Relaxed point defects in AuAlHg2Be2Te6 (C2)

Each is one defect in a periodic cell, named by the atoms that it adds and removes. Nearby atoms may have rearranged, and its site needn't be the most stable one. Unless it was free, the lattice is the bulk crystal's, which may come from another functional.

One interstitial H atom (Al4Au4Be8HHg8Te24, charge +1), loosely relaxed in r2SCAN+rVV10:
49
Lattice="-3.0921 8.9648 -6.1266 -3.0921 -8.9648 -6.1266 -12.3876 0 -0.0119" pbc="T T T"
Te -16.859 1.592 -10.982
Te -10.661 1.58 -10.945
Te -13.809 -1.478 -10.53
Te -7.631 -1.475 -10.507
Be -6.227 -3.059 -9.286
Al -15.394 0.212 -9.312
Hg -12.355 3.085 -9.263
Hg -6.112 3.106 -9.258
Be -12.38 -2.999 -9.227
Al -9.295 0.11 -9.243
Te -4.565 -1.601 -8.097
Te -10.957 -1.45 -7.956
Te -13.666 -4.4 -7.665
Te -7.459 -4.416 -7.665
Te -10.56 4.552 -7.651
Te -14.066 1.612 -7.551
Te -7.905 1.648 -7.595
Te -4.362 4.587 -7.649
H -5.653 -0.586 -7.094
Be -12.38 -5.861 -6.188
Be -6.193 -5.891 -6.183
Hg -9.324 -2.889 -6.219
Au -12.376 -0.008 -6.177
Be -15.468 3.104 -6.221
Be -9.29 3.101 -6.163
Hg -12.391 6.124 -6.197
Hg -6.217 6.119 -6.163
Hg -3.034 -2.937 -6.005
Au -6.52 0.304 -5.76
Te -10.66 1.591 -4.815
Te -4.41 1.609 -4.786
Te -11.116 -4.411 -4.678
Te -4.942 -4.433 -4.654
Te -14.193 4.54 -4.705
Te -8.019 4.56 -4.671
Te -13.78 -1.43 -4.374
Te -7.718 -1.56 -4.318
Be -12.369 -2.997 -3.107
Be -6.174 -3.018 -3.067
Al -9.315 0.14 -3.083
Al -3.077 0.112 -3.071
Hg -12.371 3.06 -3.12
Hg -6.198 3.077 -3.116
Te -4.764 -1.451 -1.823
Te -10.97 -1.445 -1.81
Te -7.898 1.602 -1.418
Te -1.698 1.602 -1.404
Au -6.214 -0.014 -0.043
Au -0.038 -0.034 -0.022

One interstitial H atom (Al4Au4Be8HHg8Te24, charge -1), loosely relaxed in r2SCAN+rVV10:
49
Lattice="-3.0921 8.9648 -6.1266 -3.0921 -8.9648 -6.1266 -12.3876 0 -0.0119" pbc="T T T"
Te -16.943 1.556 -10.904
Te -10.684 1.575 -10.883
Te -13.87 -1.523 -10.518
Te -7.613 -1.43 -10.514
Al -15.491 0.109 -9.258
Be -12.422 -3.015 -9.209
Be -6.222 -3.021 -9.246
Al -9.276 0.129 -9.186
Hg -12.411 3.065 -9.192
Hg -6.234 2.966 -9.109
Te -4.7 -1.549 -7.989
Te -10.955 -1.488 -7.944
Te -7.465 -4.442 -7.671
Te -13.673 -4.442 -7.629
Te -10.573 4.541 -7.64
Te -4.386 4.556 -7.632
Te -14.138 1.556 -7.527
Te -7.914 1.498 -7.4
Hg -12.489 6.195 -6.302
Be -6.217 -5.903 -6.155
Hg -9.326 -2.952 -6.167
Au -12.416 -0.078 -6.174
Be -12.444 -5.882 -6.069
Hg -3.105 -2.915 -6.098
Au -6.084 -0.253 -6.135
Be -9.364 3.067 -6.128
Be -3.135 3.069 -6.147
Hg -6.215 6.09 -6.107
Au -9.233 8.835 -6.098
Te -4.531 1.571 -4.792
Te -10.828 1.65 -4.807
Te -14.237 4.58 -4.717
Te -4.906 -4.499 -4.633
Te -11.172 -4.409 -4.607
Te -8.064 4.551 -4.642
Te -7.608 -1.627 -4.401
Te -13.845 -1.476 -4.358
H -7.798 1.402 -4.279
Al -8.826 0.554 -3.46
Be -6.189 -3.087 -3.099
Al -3.134 0.126 -3.104
Hg -12.487 3.107 -3.069
Be -12.359 -2.937 -3.02
Hg -6.304 2.997 -3.025
Te -10.814 -1.325 -2.027
Te -4.766 -1.501 -1.827
Te -1.747 1.548 -1.372
Te -7.922 1.586 -1.191
Au -12.318 -0.157 -0.176

One interstitial H atom (Al4Au4Be8HHg8Te24, atomic moments summing to 0.5 μB), loosely relaxed in r2SCAN+rVV10:
49
Lattice="-3.0921 8.9648 -6.1266 -3.0921 -8.9648 -6.1266 -12.3876 0 -0.0119" pbc="T T T"
Au -6.184 -0.03 -12.222
Te -16.891 1.633 -10.901
Te -10.589 1.6 -10.94
Te -7.621 -1.47 -10.473
Te -13.791 -1.415 -10.503
Al -15.455 0.177 -9.258
Hg -12.338 3.087 -9.325
Be -6.244 -3.1 -9.244
Be -12.4 -2.962 -9.202
Al -9.272 0.126 -9.2
Hg -6.227 3.102 -9.226
Te -4.652 -1.589 -8.038
Te -7.561 -4.63 -7.857
Te -10.934 -1.444 -7.929
Te -10.59 4.608 -7.691
Te -4.369 4.574 -7.658
Te -13.662 -4.396 -7.65
Te -14.008 1.62 -7.609
Te -7.946 1.676 -7.497
H -5.727 -0.551 -6.872
Hg -9.182 -2.992 -6.35
Be -15.364 3.152 -6.286
Be -6.203 -5.839 -6.24
Au -12.357 0.012 -6.166
Be -9.351 3.191 -6.164
Hg -12.35 6.199 -6.181
Be -12.405 -5.843 -6.133
Hg -15.443 -2.878 -6.072
Hg -6.211 6.106 -6.128
Au -6.422 0.437 -5.636
Te -4.126 1.527 -4.892
Te -10.667 1.633 -4.791
Te -11.079 -4.369 -4.709
Te -4.968 -4.376 -4.688
Te -14.165 4.594 -4.724
Te -8.083 4.622 -4.668
Te -13.738 -1.467 -4.383
Te -7.742 -1.507 -4.359
Hg -6.512 2.503 -3.496
Be -12.354 -3.022 -3.109
Be -6.197 -2.96 -3.105
Al -9.346 0.141 -3.057
Al -2.987 0.09 -3.051
Hg -12.396 3.091 -3.116
Te -10.996 -1.452 -1.799
Te -4.733 -1.44 -1.842
Te -1.656 1.606 -1.37
Te -7.999 1.52 -1.275
Au -6.111 -0.011 -0.018
